Relaxed crystal structures

CdSiAs2 (P-4m2), relaxed in r2SCAN:
{"group": "P-4m2", "cell": {"a": 3.954, "c": 6.145}, "sites": [["Cd", "1a", 0, 0, 0], ["Si", "1c", 0.5, 0.5, 0.5], ["As", "2g", 0, 0.5, 0.2777]]}

CdSiAs2 (C222), relaxed in r2SCAN:
{"group": "C222", "cell": {"a": 16.475, "b": 5.969, "c": 5.838}, "sites": [["Cd", "2a", 0, 0, 0], ["Cd", "4f", 0.1739, 0, 0.5], ["Si", "2c", 0.5, 0, 0.5], ["Si", "4e", 0.3367, 0, 0], ["As", "8l", 0.0849, 0.2805, 0.2612], ["As", "4k", 0.25, 0.25, 0.7987]]}
